Relaxed crystal structures

K2ZnV2O7 (P42/mnm), relaxed in r2SCAN+U:
{"group": "P4_2/mnm", "cell": {"a": 8.344, "c": 11.36}, "sites": [["K", "4f", 0.3543, 0.3543, 0], ["K", "4g", 0.1819, 0.8181, 0], ["Zn", "4d", 0, 0.5, 0.25], ["V", "8j", 0.1423, 0.1423, 0.2128], ["O", "4e", 0, 0, 0.1546], ["O", "8j", 0.1398, 0.1398, 0.3575], ["O", "16k", 0.0896, 0.3253, 0.1575]]}

K2ZnV2O7 (P-421m), relaxed in r2SCAN+U:
{"group": "P-42_1m", "cell": {"a": 8.43, "c": 5.588}, "sites": [["K", "4e", 0.3395, 0.1605, 0.5094], ["Zn", "2a", 0, 0, 0], ["V", "4e", 0.1428, 0.3572, 0.9486], ["O", "2c", 0.5, 0, 0.1564], ["O", "4e", 0.1458, 0.3542, 0.2431], ["O", "8f", 0.0892, 0.179, 0.8273]]}

K3VO3 (C2/m), relaxed in r2SCAN+U:
{"group": "C2/m", "cell": {"a": 7.235, "b": 10.967, "c": 6.439, "beta": 99.58}, "sites": [["K", "4g", 0, 0.2605, 0], ["K", "4h", 0, 0.1855, 0.5], ["K", "4i", 0.6326, 0, 0.351], ["V", "4i", 0.1814, 0, 0.1387], ["O", "4i", 0.0851, 0, 0.8345], ["O", "8j", 0.2987, 0.1348, 0.2687]]}

CuZnVO4 (R-3), relaxed in r2SCAN+U:
{"group": "R-3", "cell": {"a": 14.337, "c": 9.485}, "sites": [["Cu", "18f", 0.0211, 0.2123, 0.0754], ["Zn", "18f", 0.0169, 0.2118, 0.4132], ["V", "18f", 0.2108, 0.1958, 0.2508], ["O", "18f", 0.0969, 0.2091, 0.2504], ["O", "18f", 0.3236, 0.3235, 0.2519], ["O", "18f", 0.209, 0.1256, 0.4071], ["O", "18f", 0.2103, 0.1265, 0.1057]]}

Cu4ZnV2O8 (P-4), relaxed in r2SCAN+U:
{"group": "P-4", "cell": {"a": 4.525, "c": 8.931}, "sites": [["Zn", "1a", 0, 0, 0], ["Cu", "1b", 0, 0, 0.5], ["Cu", "1d", 0.5, 0.5, 0.5], ["Cu", "2g", 0, 0.5, 0.7819], ["V", "2g", 0, 0.5, 0.2544], ["O", "4h", 0.2054, 0.2633, 0.1398], ["O", "4h", 0.2276, 0.7218, 0.3644]]}

CuZnVO4 (R3), relaxed in r2SCAN+U:
{"group": "R3", "cell": {"a": 14.357, "c": 9.474}, "sites": [["Cu", "9b", 0.0196, 0.2122, 0.082], ["Cu", "9b", 0.9833, 0.7914, 0.5798], ["Zn", "9b", 0.0184, 0.2136, 0.417], ["Zn", "9b", 0.9818, 0.7862, 0.9174], ["V", "9b", 0.2107, 0.1959, 0.2519], ["V", "9b", 0.7904, 0.8044, 0.7528], ["O", "9b", 0.0977, 0.2104, 0.2539], ["O", "9b", 0.9021, 0.7879, 0.7547], ["O", "9b", 0.324, 0.3224, 0.2542], ["O", "9b", 0.677, 0.6779, 0.7539], ["O", "9b", 0.21, 0.1233, 0.3989], ["O", "9b", 0.7916, 0.871, 0.5987], ["O", "9b", 0.2096, 0.1299, 0.0981], ["O", "9b", 0.792, 0.8763, 0.9006]]}

LiZnVO4 (R-3), relaxed in r2SCAN+U:
{"group": "R-3", "cell": {"a": 14.155, "c": 9.421}, "sites": [["Li", "18f", 0.0176, 0.2067, 0.0813], ["Zn", "18f", 0.0197, 0.216, 0.4126], ["V", "18f", 0.2125, 0.1957, 0.249], ["O", "18f", 0.1014, 0.2143, 0.2498], ["O", "18f", 0.3276, 0.3223, 0.2497], ["O", "18f", 0.2091, 0.1244, 0.4052], ["O", "18f", 0.2089, 0.1277, 0.1033]]}

LiZnVO4 (R3), relaxed in r2SCAN+U:
{"group": "R3", "cell": {"a": 14.146, "c": 9.421}, "sites": [["Li", "9b", 0.0173, 0.2082, 0.082], ["Li", "9b", 0.979, 0.7879, 0.581], ["Zn", "9b", 0.0181, 0.2138, 0.4152], ["Zn", "9b", 0.9802, 0.7863, 0.9133], ["V", "9b", 0.2107, 0.1961, 0.2486], ["V", "9b", 0.7875, 0.8047, 0.7487], ["O", "9b", 0.0992, 0.2135, 0.2502], ["O", "9b", 0.8985, 0.786, 0.7495], ["O", "9b", 0.324, 0.3237, 0.249], ["O", "9b", 0.6731, 0.678, 0.7495], ["O", "9b", 0.2096, 0.1252, 0.3968], ["O", "9b", 0.7897, 0.8731, 0.5964], ["O", "9b", 0.2077, 0.1282, 0.0961], ["O", "9b", 0.7913, 0.8749, 0.8983]]}

CuZnVO4 (C2221), relaxed in r2SCAN+U:
{"group": "C222_1", "cell": {"a": 7.74, "b": 7.35, "c": 6.758}, "sites": [["Cu", "4b", 0, 0.7663, 0.25], ["Zn", "4b", 0, 0.169, 0.25], ["V", "4a", 0.3173, 0, 0], ["O", "8c", 0.1843, -0.0062, 0.2025], ["O", "8c", 0.4454, 0.1959, 0.9871]]}
